Relaxed surfaces of AlCr2Te4 (Fd-3m)

Miller indices refer to the conventional cell with roughly a = 11.6 Å. A slab's termination, or an adsorbate's site, needn't be the most stable one. Unless it was free, the lattice is the bulk crystal's, which may come from another functional.

A (111) slab (8 Al, 16 Cr and 32 Te atoms, net moment 52.1 μB), relaxed in r2SCAN:
56
Lattice="8.1529 0 0 0 14.1213 0 0 0 27.5937" pbc="T T F"
Cr 6.115 3.465 7.594
Te 0.188 11.647 8.738
Te 3.889 11.647 8.738
Te 2.038 8.336 8.842
Te 6.115 8.178 9.017
Te 2.038 1.184 9.123
Te 6.115 1.188 9.093
Te 4.16 4.602 9.087
Te 8.069 4.602 9.087
Al 6.115 12.673 9.522
Al 2.038 5.985 9.959
Cr 0.009 9.405 10.381
Cr 4.067 9.405 10.381
Cr 2.038 12.892 10.407
Cr 0.003 2.301 10.624
Cr 4.073 2.301 10.624
Cr 6.115 5.889 10.587
Te 6.115 10.544 11.943
Te 2.038 10.562 11.91
Te 4.283 7.259 12.105
Te 7.946 7.259 12.105
Te 0.155 14.101 12.102
Te 3.921 14.101 12.102
Te 2.038 3.216 12.201
Te 6.115 3.518 12.178
Al 2.038 5.883 12.674
Al 6.115 12.948 13.04
Cr 2.038 1.004 13.833
Cr 6.115 8.41 13.761
Al 2.038 10.588 14.554
Al 6.115 3.532 14.92
Te 2.038 5.896 15.415
Te 6.115 6.198 15.393
Te 0.206 2.155 15.489
Te 3.87 2.155 15.489
Te 4.232 9.434 15.491
Te 7.998 9.434 15.491
Te 2.038 12.992 15.651
Te 6.115 12.974 15.684
Cr 2.038 3.526 17.007
Cr 4.08 7.114 16.969
Cr 8.15 7.114 16.969
Cr 4.086 0.009 17.213
Cr 8.143 0.009 17.213
Cr 6.115 10.643 17.187
Al 6.115 3.429 17.634
Al 2.038 10.863 18.071
Te 0.084 4.812 18.507
Te 3.992 4.812 18.507
Te 2.038 8.226 18.501
Te 6.115 8.23 18.471
Te 2.038 1.236 18.576
Te 6.115 1.078 18.752
Te 4.264 11.888 18.856
Te 7.965 11.888 18.856
Cr 2.038 5.95 20

A (111) slab (4 Al, 8 Cr and 16 Te atoms, net moment 26 μB), relaxed in r2SCAN with the first 11 atoms held:
28
Lattice="8.1529 0 0 -4.0765 7.0606 0 0 0 26.7616" pbc="T T F"
Te 2.038 3.53 11.964
Te 4.214 0.079 12.076
Te 8.015 0.079 12.076
Te 6.115 3.371 12.076
Al -2.038 5.884 12.965
Cr 6.115 1.177 13.797
Al 2.038 3.53 14.629
Te -0.138 2.274 15.517
Te 4.214 2.274 15.517
Te 2.038 6.043 15.517
Te -2.038 5.884 15.63
Cr 2.038 3.53 7.581
Al -2.038 5.884 7.745
Te 2.038 1.234 8.926
Te 0.05 4.678 8.926
Te 4.027 4.678 8.926
Te 6.115 1.177 9.019
Cr -0.034 2.334 10.459
Cr 4.11 2.334 10.459
Cr 2.038 5.923 10.459
Cr 4.083 0.004 17.134
Cr 8.146 0.004 17.134
Cr 6.115 3.523 17.134
Al 2.038 3.53 18.383
Te 6.115 1.177 18.542
Te 2.038 0.996 18.748
Te -0.157 4.798 18.748
Te 4.233 4.798 18.748

A (100) slab (8 Al, 16 Cr and 32 Te atoms, net moment 52.7 μB), relaxed in r2SCAN with the first 26 atoms held:
56
Lattice="8.1529 0 0 0 16.3058 0 0 0 25.81" pbc="T T F"
Te 1.901 2.038 11.366
Te 6.252 2.038 11.366
Te 1.901 10.191 11.366
Te 6.252 10.191 11.366
Cr 0 0 11.464
Cr 0 4.076 11.464
Cr 0 8.153 11.464
Cr 0 12.229 11.464
Te 1.901 6.115 11.561
Te 6.252 6.115 11.561
Te 1.901 14.268 11.561
Te 6.252 14.268 11.561
Al 4.076 2.038 12.905
Al 4.076 10.191 12.905
Te 0 4.214 14.249
Te 0 8.015 14.249
Te 0 12.367 14.249
Te 0 16.168 14.249
Cr 2.038 6.115 14.346
Cr 6.115 6.115 14.346
Cr 2.038 14.268 14.346
Cr 6.115 14.268 14.346
Te 4.076 4.214 14.444
Te 4.076 8.015 14.444
Te 4.076 12.367 14.444
Te 4.076 16.168 14.444
Te 4.13 0.229 8.246
Te 4.135 11.994 8.248
Te 4.072 3.966 8.341
Te 4.079 8.255 8.336
Te 0.035 0.239 8.635
Te 0.041 11.962 8.565
Cr 2.086 2.084 8.703
Cr 6.079 2.132 8.702
Te 0.017 3.897 8.707
Te 0.021 8.319 8.71
Cr 2.09 10.136 8.701
Cr 6.085 10.091 8.702
Al 1.37 14.243 8.716
Al 3.942 14.264 9.602
Al 4.077 6.114 9.899
Al 0.001 2.06 15.929
Al 0.001 10.176 16.002
Cr 4.078 0.18 17.126
Cr 4.077 4.113 17.085
Te 2.227 6.119 17.102
Te 5.929 6.115 17.103
Cr 4.08 8.111 17.093
Cr 4.084 12.14 17.125
Al 0.031 12.844 17.091
Te 5.898 14.239 17.186
Te 2.293 14.237 17.255
Te 2.163 2.108 17.479
Te 5.99 2.107 17.477
Te 2.179 10.166 17.511
Te 5.978 10.161 17.513

A (211) slab (10 Al, 20 Cr and 40 Te atoms, net moment 70 μB), relaxed in r2SCAN with the first 22 atoms held:
70
Lattice="8.1529 0 0 0 19.9705 0 0 0 26.0477" pbc="T T F"
Te 2.038 18.25 11.688
Al 6.115 0.832 11.847
Cr 2.038 3.328 11.847
Al 6.115 5.825 11.847
Te 6.115 8.49 11.847
Cr 6.115 13.314 11.847
Te 6.115 18.138 11.847
Te 2.038 8.377 12.006
Te 4.214 15.034 12.944
Te 8.015 15.034 12.944
Cr 0 9.985 13.024
Cr 4.076 9.985 13.024
Te 0.138 4.936 13.103
Te 3.939 4.936 13.103
Te 6.115 11.593 14.042
Te 2.038 1.833 14.201
Cr 2.038 6.657 14.201
Te 2.038 11.481 14.201
Al 2.038 14.146 14.201
Cr 6.115 16.642 14.201
Al 2.038 19.138 14.201
Te 6.115 1.72 14.36
Te 6.115 2.146 6.882
Te 2.038 1.825 7.399
Cr 2.038 16.991 7.528
Te 0.137 8.785 8.262
Te 3.94 8.785 8.262
Cr 4.133 3.343 8.413
Cr 8.096 3.343 8.413
Te 4.117 18.398 8.46
Te 8.112 18.398 8.46
Al 6.115 0.237 8.591
Te 6.115 5.082 9.299
Te 2.038 4.809 9.433
Cr 2.038 0.008 9.491
Al 2.038 7.409 9.472
Te 2.038 15.217 9.495
Cr 6.115 9.936 9.587
Al 2.038 10.222 9.613
Te 6.115 15.065 9.724
Te 0.112 1.656 10.626
Te 3.964 1.656 10.626
Te 4.201 11.581 10.722
Te 8.029 11.581 10.722
Cr 4.082 16.654 10.67
Cr 8.148 16.654 10.67
Al 6.115 6.851 15.04
Te 0.147 8.348 15.273
Te 3.93 8.348 15.273
Cr 0.011 3.324 15.397
Cr 4.066 3.324 15.397
Te 4.264 18.341 15.364
Te 7.965 18.341 15.364
Te 2.038 4.92 16.329
Cr 6.115 0.036 16.59
Te 6.115 4.803 16.6
Al 6.115 12.302 16.623
Te 6.115 15.088 16.634
Te 2.038 15.309 16.596
Cr 2.038 9.846 16.717
Cr 2.038 12.704 16.768
Cr 4.128 16.777 17.608
Cr 8.101 16.777 17.608
Te 4.204 1.722 17.684
Te 8.025 1.722 17.684
Al 2.038 0.348 17.863
Te 0.033 11.422 17.978
Te 4.043 11.422 17.978
Te 6.115 18.237 18.714
Te 2.038 18.015 18.997

A (311) slab (12 Al, 24 Cr and 48 Te atoms, net moment 84 μB), relaxed in r2SCAN with the first 30 atoms held:
84
Lattice="14.1213 0 0 4.7071 15.6117 0 0 0 24.7093" pbc="T T F"
Cr 15.298 6.032 10.616
Cr 17.652 13.838 10.616
Te 2.433 3.668 11.398
Te 3.53 7.307 11.398
Te 4.787 11.474 11.398
Te 5.884 15.113 11.398
Te 10.75 7.403 11.456
Te 13.103 15.209 11.456
Te 9.494 3.524 11.632
Te 11.847 11.33 11.632
Al 5.884 0.355 11.92
Al 8.237 8.161 11.92
Cr 10.591 1.064 12.355
Cr 4.707 4.967 12.355
Cr 11.768 4.967 12.355
Cr 12.945 8.87 12.355
Cr 7.061 12.773 12.355
Cr 14.121 12.773 12.355
Al 1.177 1.774 12.789
Al 3.53 9.58 12.789
Te 14.042 6.411 13.077
Te 16.395 14.216 13.077
Te 12.786 2.532 13.253
Te 5.884 2.627 13.312
Te 6.981 6.267 13.312
Te 15.139 10.337 13.253
Te 8.237 10.433 13.312
Te 9.335 14.073 13.312
Cr 8.237 3.903 14.093
Cr 10.591 11.709 14.093
Te 9.689 5.54 7.71
Te 8.145 1.626 7.821
Te 3.811 9.513 7.779
Te 10.695 9.45 7.786
Te 11.825 13.533 7.778
Te 1.483 1.682 7.863
Te 2.498 5.575 8.194
Te 4.886 13.5 8.193
Cr 11.904 7.071 8.726
Cr 4.646 7.065 8.924
Cr 5.855 11.082 8.922
Cr 13.829 14.967 8.853
Cr 3.553 3.161 9.001
Cr 7.105 14.926 9.001
Cr 9.168 7.73 9.107
Al 8.404 3.777 9.197
Al 10.77 11.689 9.2
Al 16.138 10.101 9.529
Te 4.679 0.723 9.581
Al 13.77 2.179 9.618
Te 5.795 4.655 9.715
Te 6.79 8.613 9.71
Te 8.141 12.447 9.722
Te 11.67 0.563 9.819
Te 14.111 8.396 9.844
Te 15.305 12.598 9.818
Te 13.004 4.731 9.852
Te 9.512 1.566 14.89
Te 10.584 5.143 14.891
Te 11.778 9.344 14.866
Te 12.885 13.01 14.858
Te 3.627 5.294 14.987
Te 4.978 9.127 14.999
Te 5.973 13.086 14.994
Te 2.382 1.406 15.128
Al 12.119 15.561 15.091
Al 9.751 7.64 15.18
Al 15.119 6.051 15.509
Al 17.485 13.963 15.512
Cr 16.721 10.011 15.603
Cr 4.663 2.814 15.708
Cr 8.215 14.58 15.708
Cr 5.912 6.658 15.787
Cr 7.122 10.676 15.785
Cr 12.06 2.774 15.856
Cr 13.985 10.669 15.983
Te 6.882 4.241 16.517
Te 9.269 12.165 16.516
Te 5.577 0.447 16.846
Te 13.037 0.503 16.888
Te 14.064 4.207 16.931
Te 7.956 8.228 16.93
Te 15.194 8.29 16.923
Te 16.2 12.201 16.999
